Relaxed structures: Fm-3m ZrO2(110) on R-3m NaHF2(11-20)

3 cells of ZrO2(110) on 2 of NaHF2(11-20), with [001] along [1-10-1]; the film is strained by +0.7% and −3.5% in the plane and +1.0% along its normal. The learned potential PET-MAD placed the film on the substrate, for up to three pairs of terminations. DFT then relaxed up to 6 Å on each side of the interface, with the rest of the substrate held and the rest of the film rigid, and the same atoms of each slab alone.

The interface (44 F, 22 H, 22 Na, 66 O and 33 Zr atoms), relaxed in r2SCAN+rVV10:
187
Lattice="4.9676 0 0 0.4247 10.7129 0 0 0 50.4" pbc="T T F"
F 0.366 2.129 6.608
H 1.356 2.683 6.591
F 2.341 3.236 6.61
F 3.062 7.485 6.608
H 4.052 8.039 6.591
F 5.037 8.593 6.61
Na 0.006 0.004 6.711
Na 2.702 5.361 6.711
Na 3.838 2.681 8.232
Na 1.566 8.038 8.232
F 3.524 0.451 8.336
F 4.147 4.914 8.339
F 1.253 5.807 8.336
F 1.875 10.27 8.339
H 2.486 0.004 8.353
H 0.215 5.361 8.353
Na 0 0 10.038
F 0.301 2.251 9.995
H 1.35 2.681 9.992
F 2.401 3.107 9.992
Na 2.696 5.357 10.038
F 2.997 7.608 9.995
H 4.046 8.037 9.992
F 5.097 8.463 9.992
H 2.484 0 11.725
F 3.53 0.444 11.725
Na 3.832 2.678 11.725
F 4.134 4.913 11.725
H 0.212 5.356 11.725
F 1.258 5.8 11.725
Na 1.56 8.035 11.725
F 1.863 10.269 11.725
Na 0 0 13.404
F 0.302 2.235 13.404
H 1.348 2.678 13.404
F 2.394 3.122 13.404
Na 2.696 5.356 13.404
F 2.998 7.591 13.404
H 4.044 8.035 13.404
F 5.09 8.478 13.404
H 2.484 0 15.084
F 3.53 0.444 15.084
Na 3.832 2.678 15.084
F 4.134 4.913 15.084
H 0.212 5.356 15.084
F 1.258 5.8 15.084
Na 1.56 8.035 15.084
F 1.863 10.269 15.084
Na 0 0 16.763
F 0.302 2.235 16.763
H 1.348 2.678 16.763
F 2.394 3.122 16.763
Na 2.696 5.356 16.763
F 2.998 7.591 16.763
H 4.044 8.035 16.763
F 5.09 8.478 16.763
H 2.484 0 18.443
F 3.53 0.444 18.443
Na 3.832 2.678 18.443
F 4.134 4.913 18.443
H 0.212 5.356 18.443
F 1.258 5.8 18.443
Na 1.56 8.035 18.443
F 1.863 10.269 18.443
Na 2.702 5.219 20.14
F 3.051 7.541 20.096
H 4.038 8.067 20.078
F 5.047 8.62 20.067
Na 0.05 0.114 20.154
F 0.217 2.29 20.159
H 1.263 2.638 20.211
F 2.382 2.967 20.242
F 1.067 5.803 21.443
H 5.038 5.242 21.543
Na 1.501 7.91 21.638
F 4.071 4.802 21.863
F 1.733 10.115 21.915
Na 3.293 2.727 22.358
H 2.224 10.625 22.683
F 4.708 7.919 23.03
F 4.854 1.499 23.212
H 3.711 7.809 23.259
F 2.504 7.687 23.635
F 2.428 0.4 23.651
Na 0.285 5.663 23.688
F 2.085 4.108 23.75
Na 5.07 10.098 23.767
H 0.393 2.017 24.57
O 0.876 2.135 25.446
O 3.726 5.86 25.539
O 3.843 9.444 25.633
O 1.38 9.499 25.646
Zr 2.476 4.226 25.742
O 1.256 6.006 25.703
Zr 2.297 0.508 25.817
O 3.362 2.355 25.808
Zr 2.577 7.711 25.819
Zr 4.756 2.327 27.401
O 1.23 3.99 27.363
Zr 5.003 5.889 27.37
Zr 5.135 9.459 27.358
O 3.572 0.505 27.485
O 1.091 0.587 27.485
O 3.725 4.218 27.521
O 1.401 7.714 27.513
O 3.877 7.668 27.451
O 3.5 2.309 29.236
O 1.13 5.865 29.225
Zr 2.231 0.546 29.322
O 1 2.368 29.302
Zr 2.391 4.126 29.306
O 3.623 5.918 29.342
Zr 2.553 7.709 29.332
O 3.772 9.437 29.29
O 1.278 9.524 29.284
O 1.023 0.533 31.096
O 3.496 0.563 31.095
Zr 4.814 2.334 31.096
O 1.165 4.104 31.096
O 3.637 4.134 31.095
Zr 4.956 5.905 31.096
O 1.306 7.675 31.096
O 3.779 7.705 31.095
Zr 5.097 9.476 31.096
Zr 2.26 0.548 32.911
O 1.083 2.348 32.91
O 3.578 2.318 32.911
Zr 2.401 4.119 32.911
O 1.224 5.919 32.91
O 3.719 5.889 32.911
Zr 2.543 7.69 32.911
O 1.366 9.49 32.91
O 3.861 9.46 32.911
O 1.023 0.533 34.726
O 3.496 0.563 34.725
Zr 4.814 2.334 34.725
O 1.165 4.104 34.726
O 3.637 4.134 34.725
Zr 4.956 5.905 34.725
O 1.306 7.675 34.726
O 3.779 7.705 34.725
Zr 5.097 9.476 34.725
Zr 2.26 0.548 36.54
O 1.083 2.348 36.54
O 3.578 2.318 36.541
Zr 2.401 4.119 36.54
O 1.224 5.919 36.54
O 3.719 5.889 36.541
Zr 2.543 7.69 36.54
O 1.366 9.49 36.54
O 3.861 9.46 36.541
O 1.023 0.533 38.355
O 3.496 0.563 38.355
Zr 4.814 2.334 38.355
O 1.165 4.104 38.355
O 3.637 4.134 38.355
Zr 4.956 5.905 38.355
O 1.306 7.675 38.355
O 3.779 7.705 38.355
Zr 5.097 9.476 38.355
Zr 2.261 0.549 40.092
Zr 2.402 4.12 40.092
Zr 2.544 7.691 40.092
O 1.099 2.347 40.158
O 3.59 2.319 40.162
O 1.241 5.918 40.158
O 3.732 5.89 40.162
O 1.382 9.489 40.158
O 3.874 9.461 40.162
O 1.001 0.533 41.97
O 3.485 0.562 41.966
O 1.142 4.104 41.97
O 3.627 4.133 41.966
O 1.284 7.675 41.97
O 3.768 7.704 41.966
Zr 4.806 2.333 42.137
Zr 4.947 5.904 42.137
Zr 5.089 9.475 42.137
Zr 2.251 0.545 43.57
Zr 2.393 4.116 43.57
Zr 2.534 7.687 43.57
O 1.124 2.35 43.828
O 3.543 2.313 43.822
O 1.265 5.921 43.828
O 3.684 5.884 43.822
O 1.407 9.492 43.828
O 3.826 9.455 43.822

The strained slab of Fm-3m ZrO2(110) alone (66 O and 33 Zr atoms), relaxed in r2SCAN+rVV10:
99
Lattice="4.9676 0 0 0.4247 10.7129 0 0 0 32" pbc="T T F"
O 1.151 2.342 6.912
O 3.571 2.314 6.888
O 1.292 5.912 6.913
O 3.713 5.886 6.888
O 1.434 9.483 6.912
O 3.854 9.457 6.888
Zr 2.351 0.555 7.149
Zr 2.492 4.126 7.149
Zr 2.634 7.696 7.149
Zr 4.893 2.326 8.572
Zr 5.034 5.897 8.572
Zr 5.177 9.468 8.57
O 3.769 4.133 8.75
O 3.911 7.705 8.75
O 1.141 0.526 8.753
O 3.628 0.562 8.75
O 1.282 4.096 8.754
O 1.425 7.667 8.753
O 0.94 2.344 10.549
O 1.081 5.915 10.549
O 1.222 9.486 10.548
Zr 2.252 0.569 10.636
O 3.435 2.322 10.591
Zr 2.394 4.14 10.636
O 3.576 5.893 10.591
Zr 2.536 7.712 10.636
O 3.717 9.464 10.592
O 1.029 0.532 12.384
O 3.502 0.562 12.383
Zr 4.821 2.333 12.384
O 1.171 4.103 12.384
O 3.644 4.133 12.383
Zr 4.962 5.904 12.384
O 1.313 7.674 12.384
O 3.785 7.704 12.383
Zr 5.104 9.475 12.384
Zr 2.266 0.548 14.199
O 1.089 2.348 14.198
O 3.584 2.318 14.199
Zr 2.408 4.119 14.199
O 1.231 5.918 14.198
O 3.726 5.889 14.199
Zr 2.549 7.69 14.199
O 1.372 9.489 14.198
O 3.867 9.46 14.199
O 1.029 0.532 16.014
O 3.502 0.562 16.013
Zr 4.821 2.333 16.014
O 1.171 4.103 16.014
O 3.644 4.133 16.013
Zr 4.962 5.904 16.014
O 1.313 7.674 16.014
O 3.785 7.704 16.013
Zr 5.104 9.475 16.014
Zr 2.266 0.548 17.829
O 1.089 2.348 17.828
O 3.584 2.318 17.829
Zr 2.408 4.119 17.829
O 1.231 5.918 17.828
O 3.726 5.889 17.829
Zr 2.549 7.69 17.829
O 1.372 9.489 17.828
O 3.867 9.46 17.829
O 1.029 0.532 19.644
O 3.502 0.562 19.643
Zr 4.821 2.333 19.643
O 1.171 4.103 19.644
O 3.644 4.133 19.643
Zr 4.962 5.904 19.643
O 1.313 7.674 19.644
O 3.785 7.704 19.643
Zr 5.104 9.475 19.643
Zr 2.267 0.548 21.38
O 1.106 2.346 21.447
Zr 2.409 4.119 21.38
O 1.247 5.917 21.447
Zr 2.55 7.69 21.38
O 1.389 9.488 21.447
O 3.597 2.318 21.451
O 3.739 5.889 21.451
O 3.88 9.46 21.451
O 1.007 0.532 23.259
O 3.492 0.561 23.254
O 1.149 4.103 23.259
O 3.633 4.132 23.254
O 1.29 7.674 23.259
O 3.775 7.703 23.254
Zr 4.812 2.332 23.426
Zr 4.954 5.903 23.426
Zr 5.095 9.474 23.426
Zr 2.257 0.544 24.858
Zr 2.399 4.115 24.858
Zr 2.541 7.686 24.858
O 1.13 2.349 25.116
O 3.549 2.312 25.11
O 1.272 5.92 25.116
O 3.691 5.883 25.11
O 1.413 9.491 25.116
O 3.832 9.454 25.11
